Relaxed structures: R-3m KPrS2(0001) on P63/mmc MoTe2(0001)

6 cells of KPrS2(0001) on 8 of MoTe2(0001), with [10-10] along [11-20]; the film is strained by −2.7% and −2.7% in the plane and +2.4% along its normal. The learned potential PET-MAD placed the film on the substrate, for up to three pairs of terminations. DFT then relaxed up to 6 Å on each side of the interface, with the rest of the substrate held and the rest of the film rigid, and the same atoms of each slab alone.

The interface (18 K, 32 Mo, 18 Pr, 36 S and 64 Te atoms), relaxed in r2SCAN+rVV10:
168
Lattice="7.0916 0 0 0 12.2831 0 0 0 64" pbc="T T F"
Te 1.768 1.024 7.123
Te 5.314 1.024 7.123
Te 3.541 4.094 7.123
Te 7.087 4.094 7.123
Te 1.768 7.165 7.123
Te 5.314 7.165 7.123
Te 3.541 10.236 7.123
Te 7.087 10.236 7.123
Mo 3.539 2.048 8.912
Mo 7.085 2.048 8.912
Mo 1.766 5.119 8.912
Mo 5.312 5.119 8.912
Mo 3.539 8.19 8.912
Mo 7.085 8.19 8.912
Mo 1.766 11.26 8.912
Mo 5.312 11.26 8.912
Te 1.767 1.024 10.706
Te 5.313 1.024 10.706
Te 3.54 4.094 10.706
Te 7.086 4.094 10.706
Te 1.767 7.165 10.706
Te 5.313 7.165 10.706
Te 3.54 10.236 10.706
Te 7.086 10.236 10.706
Te 0 2.047 14.184
Te 3.546 2.047 14.184
Te 1.773 5.118 14.184
Te 5.319 5.118 14.184
Te 0 8.189 14.184
Te 3.546 8.189 14.184
Te 1.773 11.259 14.184
Te 5.319 11.259 14.184
Mo 1.773 1.024 15.979
Mo 5.319 1.024 15.979
Mo 0 4.094 15.979
Mo 3.546 4.094 15.979
Mo 1.773 7.165 15.979
Mo 5.319 7.165 15.979
Mo 0 10.236 15.979
Mo 3.546 10.236 15.979
Te 0 2.047 17.775
Te 3.546 2.047 17.775
Te 1.773 5.118 17.775
Te 5.319 5.118 17.775
Te 0 8.189 17.775
Te 3.546 8.189 17.775
Te 1.773 11.259 17.775
Te 5.319 11.259 17.775
Te 1.773 1.024 21.304
Te 5.319 1.024 21.304
Te 0 4.094 21.304
Te 3.546 4.094 21.304
Te 1.773 7.165 21.304
Te 5.319 7.165 21.304
Te 0 10.236 21.304
Te 3.546 10.236 21.304
Mo 0 2.047 23.099
Mo 3.546 2.047 23.099
Mo 1.773 5.118 23.099
Mo 5.319 5.118 23.099
Mo 0 8.189 23.099
Mo 3.546 8.189 23.099
Mo 1.773 11.259 23.099
Mo 5.319 11.259 23.099
Te 1.773 1.024 24.895
Te 5.319 1.024 24.895
Te 0 4.094 24.895
Te 3.546 4.094 24.895
Te 1.773 7.165 24.895
Te 5.319 7.165 24.895
Te 0 10.236 24.895
Te 3.546 10.236 24.895
Te 3.564 2.043 28.347
Te 5.33 5.133 28.349
Te 0 2.043 28.358
Te 1.793 5.121 28.37
Te 0.009 8.188 28.382
Te 3.565 8.189 28.373
Te 5.332 11.246 28.363
Te 1.79 11.252 28.382
Mo 1.792 1.045 30.147
Mo 3.588 4.082 30.149
Mo 7.082 4.1 30.143
Mo 5.316 1.003 30.157
Mo 1.796 7.177 30.165
Mo 5.324 7.154 30.178
Mo 3.58 10.227 30.174
Mo 7.09 10.238 30.173
Te 7.085 2.051 31.916
Te 1.796 5.094 31.902
Te 1.793 11.282 31.924
Te 3.563 2.048 31.952
Te 5.334 5.11 31.97
Te 0.014 8.182 31.959
Te 3.559 8.186 31.978
Te 5.332 11.261 31.982
K 1.374 1.842 35.142
K 1.246 6.002 35.185
K 1.261 10.004 35.161
S 6.072 1.854 36.997
S 2.48 3.918 36.981
S 6.042 5.96 37.042
S 2.474 8 37.014
S 6.049 10.033 37.033
S 2.485 12.073 36.984
Pr 3.704 1.855 38.54
Pr 0.116 3.899 38.608
Pr 3.689 5.949 38.576
Pr 0.111 7.998 38.644
Pr 3.694 10.044 38.574
Pr 0.119 12.092 38.607
S 1.342 1.855 40.195
S 4.841 3.893 40.191
S 1.327 5.941 40.218
S 4.833 7.997 40.213
S 1.33 10.052 40.217
S 4.843 12.101 40.19
K 6.041 1.855 42.32
K 2.495 3.902 42.32
K 6.041 5.949 42.32
K 2.495 7.997 42.32
K 6.041 10.044 42.32
K 2.495 12.091 42.32
S 3.677 1.856 44.45
S 0.131 3.903 44.45
S 3.677 5.95 44.45
S 0.131 7.998 44.45
S 3.677 10.045 44.45
S 0.131 12.092 44.45
Pr 1.313 1.855 46.057
Pr 4.859 3.902 46.057
Pr 1.313 5.949 46.057
Pr 4.859 7.996 46.057
Pr 1.313 10.043 46.057
Pr 4.859 12.09 46.057
S 6.041 1.855 47.664
S 2.495 3.902 47.664
S 6.041 5.949 47.664
S 2.495 7.997 47.664
S 6.041 10.044 47.664
S 2.495 12.091 47.664
K 3.677 1.855 49.793
K 0.131 3.902 49.793
K 3.677 5.949 49.793
K 0.131 7.997 49.793
K 3.677 10.044 49.793
K 0.131 12.091 49.793
S 1.29 1.857 51.881
S 4.881 3.903 51.881
S 1.29 5.952 51.881
S 4.881 7.997 51.881
S 1.29 10.046 51.881
S 4.881 12.092 51.881
Pr 6.025 1.853 53.544
Pr 2.509 3.901 53.478
Pr 6.025 5.947 53.544
Pr 2.509 7.995 53.478
Pr 6.025 10.041 53.544
Pr 2.509 12.09 53.478
S 3.664 1.856 55.108
S 3.664 5.95 55.108
S 3.664 10.045 55.108
S 0.151 3.901 55.16
S 0.151 7.996 55.16
S 0.151 12.09 55.16
K 1.34 1.851 56.964
K 1.34 5.946 56.964
K 1.34 10.04 56.964

The strained slab of R-3m KPrS2(0001) alone (18 K, 18 Pr and 36 S atoms), relaxed in r2SCAN+rVV10:
72
Lattice="7.0916 0 0 0 12.2831 0 0 0 35.84" pbc="T T F"
K 1.285 1.851 7.055
K 1.284 5.945 7.055
K 1.284 10.039 7.055
S 2.484 3.898 8.831
S 2.484 7.992 8.831
S 2.484 12.087 8.831
S 6.062 1.851 8.883
S 6.062 5.946 8.884
S 6.062 10.04 8.884
Pr 3.704 1.851 10.426
Pr 3.704 5.945 10.426
Pr 3.704 10.039 10.426
Pr 0.121 3.898 10.491
Pr 0.121 7.992 10.491
Pr 0.121 12.087 10.491
S 1.345 1.851 12.062
S 4.842 3.898 12.05
S 1.345 5.945 12.063
S 4.842 7.992 12.05
S 1.345 10.04 12.063
S 4.842 12.087 12.05
K 6.048 1.85 14.183
K 2.502 3.897 14.183
K 6.048 5.944 14.183
K 2.502 7.992 14.183
K 6.048 10.039 14.183
K 2.502 12.086 14.183
S 3.684 1.851 16.312
S 0.138 3.898 16.312
S 3.684 5.945 16.312
S 0.138 7.993 16.312
S 3.684 10.04 16.312
S 0.138 12.087 16.312
Pr 1.32 1.849 17.921
Pr 4.866 3.897 17.921
Pr 1.32 5.944 17.921
Pr 4.866 7.991 17.921
Pr 1.32 10.038 17.921
Pr 4.866 12.085 17.921
S 6.048 1.85 19.528
S 2.503 3.897 19.528
S 6.048 5.944 19.528
S 2.503 7.992 19.528
S 6.048 10.039 19.528
S 2.503 12.086 19.528
K 3.684 1.85 21.656
K 0.139 3.897 21.656
K 3.684 5.944 21.656
K 0.139 7.992 21.656
K 3.684 10.039 21.656
K 0.139 12.086 21.656
S 1.297 1.852 23.744
S 4.889 3.898 23.744
S 1.297 5.947 23.744
S 4.889 7.992 23.744
S 1.297 10.041 23.744
S 4.889 12.087 23.744
Pr 2.517 3.896 25.341
Pr 2.517 7.99 25.341
Pr 2.517 12.085 25.341
Pr 6.032 1.848 25.408
Pr 6.032 5.942 25.408
Pr 6.032 10.036 25.408
S 3.671 1.851 26.971
S 0.159 3.896 27.023
S 3.671 5.946 26.971
S 0.159 7.991 27.023
S 3.671 10.04 26.971
S 0.159 12.085 27.023
K 1.347 1.846 28.827
K 1.347 5.941 28.827
K 1.347 10.035 28.827
